Relaxed point defects in SnGe2 (Imma)

Each is one defect in a periodic cell, named by the atoms that it adds and removes. Nearby atoms may have rearranged, and its site needn't be the most stable one. Unless it was free, the lattice is the bulk crystal's, which may come from another functional.

P in place of one Sn atom (Ge36PSn17), relaxed in r2SCAN:
54
Lattice="0 -12.6222 0 6.3436 6.3111 -9.0339 25.3743 0 -18.0678" pbc="T T T"
Ge 29.726 -5.257 -24.727
Ge 29.597 -1.034 -24.636
Ge 29.597 3.143 -24.635
Ge 27.487 -7.352 -21.904
Ge 27.488 -3.161 -21.904
Ge 27.488 1.054 -21.896
Ge 23.255 -5.257 -20.531
Ge 23.271 -1.027 -20.503
Ge 23.269 3.135 -20.505
Sn 21.143 -5.257 -18.967
Sn 25.377 -5.252 -18.982
Sn 21.142 -1.061 -18.967
Sn 21.141 3.169 -18.967
Sn 25.378 -9.554 -18.863
Sn 25.379 -0.954 -18.86
Sn 21.144 -7.355 -17.167
Sn 21.144 -3.159 -17.168
Sn 21.182 1.054 -17.195
Ge 19.034 -7.359 -15.602
Ge 19.034 -3.156 -15.603
Ge 19.042 1.054 -15.607
Ge 14.777 -1.058 -14.257
Ge 14.776 3.166 -14.258
Ge 19.036 -9.465 -14.239
Ge 14.807 -5.258 -14.221
Ge 19.034 -5.257 -14.232
Ge 19.036 -1.05 -14.24
Ge 16.928 -9.472 -12.87
Ge 12.691 -5.257 -12.863
Ge 16.924 -5.257 -12.862
Ge 12.692 -1.054 -12.864
Ge 16.928 -1.041 -12.87
Ge 12.693 3.162 -12.864
Ge 12.692 -7.36 -11.499
Ge 12.691 -3.154 -11.499
Ge 12.691 1.054 -11.501
Sn 10.585 -7.371 -9.933
Sn 10.584 -3.143 -9.933
Sn 10.581 1.054 -9.935
Sn 10.556 -5.257 -8.158
Sn 10.581 -9.47 -8.134
P 6.352 -5.254 -8.118
Sn 6.346 -1.051 -8.11
Sn 10.581 -1.044 -8.134
Sn 6.346 3.165 -8.107
Ge 8.352 -5.257 -6.659
Ge 8.471 -9.479 -6.568
Ge 8.47 -1.035 -6.569
Ge 4.265 -7.368 -5.224
Ge 4.265 -3.144 -5.224
Ge 4.231 1.054 -5.186
Ge 2.125 -5.256 -2.463
Ge 2.113 -9.486 -2.437
Ge 2.114 -1.027 -2.436

P in place of one Ge atom (Ge35PSn18), relaxed in r2SCAN:
54
Lattice="0 -12.6222 0 6.3436 6.3111 -9.0339 25.3743 0 -18.0678" pbc="T T T"
Ge 29.604 -5.259 -24.647
Ge 29.611 -1.047 -24.638
Ge 29.611 3.151 -24.638
Ge 27.482 -7.369 -21.901
Ge 27.482 -3.149 -21.901
Ge 27.488 1.052 -21.903
Ge 23.255 -5.259 -20.548
Ge 23.263 -1.048 -20.533
Ge 23.263 3.152 -20.533
Sn 25.374 -9.471 -18.97
Sn 21.127 -5.259 -18.977
Sn 25.374 -5.259 -18.958
Sn 21.155 -1.043 -18.968
Sn 25.374 -1.048 -18.97
Sn 21.155 3.146 -18.968
Sn 21.133 -7.379 -17.169
Sn 21.133 -3.139 -17.169
Sn 21.142 1.052 -17.164
Ge 19.031 -7.364 -15.597
Ge 19.031 -3.155 -15.597
Ge 19.031 1.052 -15.605
Ge 19.031 -9.47 -14.236
Ge 14.802 -5.259 -14.231
Ge 19.031 -5.259 -14.233
Ge 14.816 -1.036 -14.231
Ge 19.031 -1.048 -14.236
Ge 14.816 3.14 -14.231
Ge 16.923 -9.46 -12.867
Ge 12.687 -5.259 -12.87
Ge 16.917 -5.259 -12.87
Ge 16.923 -1.058 -12.867
Ge 12.687 -1.043 -12.856
Ge 12.687 3.147 -12.856
Ge 12.687 -7.364 -11.476
Ge 12.687 -3.154 -11.476
P 12.687 1.052 -11.505
Sn 10.563 -7.354 -9.934
Sn 10.563 -3.165 -9.934
Sn 10.591 1.052 -9.943
Sn 10.585 -9.45 -8.135
Sn 6.344 -5.259 -8.137
Sn 10.576 -5.259 -8.131
Sn 6.344 -1.059 -8.139
Sn 10.585 -1.068 -8.135
Sn 6.344 3.163 -8.139
Ge 8.45 -9.471 -6.571
Ge 8.458 -5.259 -6.579
Ge 8.45 -1.047 -6.571
Ge 4.215 -7.347 -5.197
Ge 4.215 -3.171 -5.197
Ge 4.228 1.052 -5.197
Ge 2.111 -9.47 -2.465
Ge 2.12 -5.259 -2.48
Ge 2.111 -1.048 -2.465
